Relaxed crystal structures

CaUO4 (Cmmm), no spin, relaxed in r2SCAN:
{"group": "Cmmm", "cell": {"a": 6.919, "b": 7.233, "c": 3.539}, "sites": [["Ca", "2a", 0, 0, 0], ["U", "2c", 0.5, 0, 0.5], ["O", "4h", 0.2201, 0, 0.5], ["O", "4i", 0, 0.3235, 0]]}

CaMgU2O8 (C2/m), relaxed in r2SCAN:
{"group": "C2/m", "cell": {"a": 9.548, "b": 7.008, "c": 4.87, "beta": 92.75}, "sites": [["Ca", "2a", 0, 0, 0], ["Mg", "2b", 0, 0.5, 0], ["U", "4f", 0.25, 0.25, 0.5], ["O", "8j", 0.1038, 0.2739, 0.2107], ["O", "4i", 0.1507, 0, 0.6566], ["O", "4i", 0.1647, 0.5, 0.7048]]}

CaU4O13 (P-1), relaxed in r2SCAN:
{"group": "P-1", "cell": {"a": 6.852, "b": 10.174, "c": 5.636, "alpha": 51.04, "beta": 93.98, "gamma": 75.06}, "sites": [["Ca", "1a", 0, 0, 0], ["U", "2i", 0.4212, 0.2103, 0.0052], ["U", "2i", 0.7961, 0.4044, -0.0025], ["O", "2i", 0.747, 0.2025, -0.0085], ["O", "2i", 0.2952, 0.0812, -0.041], ["O", "2i", 0.1168, 0.3718, -0.0239], ["O", "2i", 0.4768, 0.3711, 0.0624], ["O", "2i", 0.1064, 0.7626, 0.5628], ["O", "2i", 0.6873, 0.5759, 0.5406], ["O", "1f", 0.5, 0, 0.5]]}

CaU4O13 (P-1), no spin, relaxed in r2SCAN:
{"group": "P-1", "cell": {"a": 6.827, "b": 9.888, "c": 5.46, "alpha": 60.93, "beta": 55.61, "gamma": 74.04}, "sites": [["Ca", "1a", 0, 0, 0], ["U", "2i", 0.4314, 0.1856, 0.013], ["U", "2i", 0.7875, 0.4249, 0.0019], ["O", "2i", 0.808, 0.2284, 0], ["O", "2i", 0.3514, 0.0365, -0.0865], ["O", "2i", 0.1457, 0.3888, -0.039], ["O", "2i", 0.4242, 0.3711, 0.1402], ["O", "2i", 0.8011, 0.9079, 0.5581], ["O", "2i", 0.6355, 0.3078, 0.5477], ["O", "1g", 0, 0.5, 0.5]]}

CaU3O10 (P-1), relaxed in r2SCAN:
{"group": "P-1", "cell": {"a": 6.835, "b": 7.747, "c": 5.659, "alpha": 71.78, "beta": 54.19, "gamma": 91.84}, "sites": [["Ca", "1a", 0, 0, 0], ["U", "1c", 0, 0.5, 0], ["U", "2i", 0.533, 0.234, 0.0014], ["O", "2i", 0.3139, 0.0267, 0.0236], ["O", "2i", 0.2953, 0.4456, -0.0087], ["O", "2i", 0.8974, 0.2717, -0.0136], ["O", "2i", 0.3291, 0.1432, 0.4368], ["O", "2i", 0.7494, 0.3522, 0.551]]}

CaU2WO10 (P1), relaxed in r2SCAN:
{"group": "P1", "cell": {"a": 6.614, "b": 7.609, "c": 5.38, "alpha": 72.56, "beta": 55.28, "gamma": 93.44}, "sites": [["Ca", "1a", 0, 0, 0], ["W", "1a", -0.0133, 0.4906, 0.0304], ["U", "1a", 0.5456, 0.2335, -0.0001], ["U", "1a", 0.4497, 0.7445, 0.0225], ["O", "1a", 0.288, 0.0258, 0.0835], ["O", "1a", 0.6911, 0.9804, 0.9519], ["O", "1a", 0.2754, 0.438, 0.0095], ["O", "1a", 0.7197, 0.5561, 0.0115], ["O", "1a", 0.9219, 0.2853, -0.0606], ["O", "1a", 0.1045, 0.7279, -0.0001], ["O", "1a", 0.3701, 0.1557, 0.4474], ["O", "1a", 0.6507, 0.8352, 0.5741], ["O", "1a", 0.7611, 0.3618, 0.491], ["O", "1a", 0.2424, 0.6331, 0.487]]}

CaU3O10 (P1), relaxed in r2SCAN:
{"group": "P1", "cell": {"a": 5.751, "b": 5.788, "c": 7.962, "alpha": 110.55, "beta": 110.59, "gamma": 90.89}, "sites": [["Ca", "1a", 0, 0, 0], ["U", "1a", 0.4679, 0.4734, 0.4396], ["U", "1a", 0.4691, 0.4729, 0.9418], ["U", "1a", 0.968, 0.9737, 0.4373], ["O", "1a", 0.1631, 0.1577, 0.7213], ["O", "1a", 0.1893, 0.6742, 0.4408], ["O", "1a", 0.1999, 0.1382, 0.3501], ["O", "1a", 0.2423, 0.6958, 0.9351], ["O", "1a", 0.3424, 0.3625, 0.142], ["O", "1a", 0.5763, 0.5631, 0.73], ["O", "1a", 0.6986, 0.253, 0.954], ["O", "1a", 0.7149, 0.7979, 0.4923], ["O", "1a", 0.7458, 0.273, 0.4339], ["O", "1a", 0.7844, 0.7982, 0.1466]]}

CaU2TeO10 (P1), relaxed in r2SCAN:
{"group": "P1", "cell": {"a": 5.621, "b": 5.665, "c": 7.751, "alpha": 110.39, "beta": 109.74, "gamma": 90.81}, "sites": [["Ca", "1a", 0, 0, 0], ["U", "1a", 0.0535, 0.0542, 0.5595], ["U", "1a", 0.5486, 0.5496, 0.0627], ["Te", "1a", 0.556, 0.5567, 0.5658], ["O", "1a", 0.2262, 0.2173, 0.8529], ["O", "1a", 0.2851, 0.3078, 0.5177], ["O", "1a", 0.4821, 0.458, 0.2917], ["O", "1a", 0.6444, 0.669, 0.8465], ["O", "1a", 0.8362, 0.8174, 0.6381], ["O", "1a", 0.8714, 0.8813, 0.2696], ["O", "1a", 0.7854, 0.3312, 0.0549], ["O", "1a", 0.3162, 0.7728, 0.0711], ["O", "1a", 0.7889, 0.3114, 0.5757], ["O", "1a", 0.3227, 0.8017, 0.5554]]}
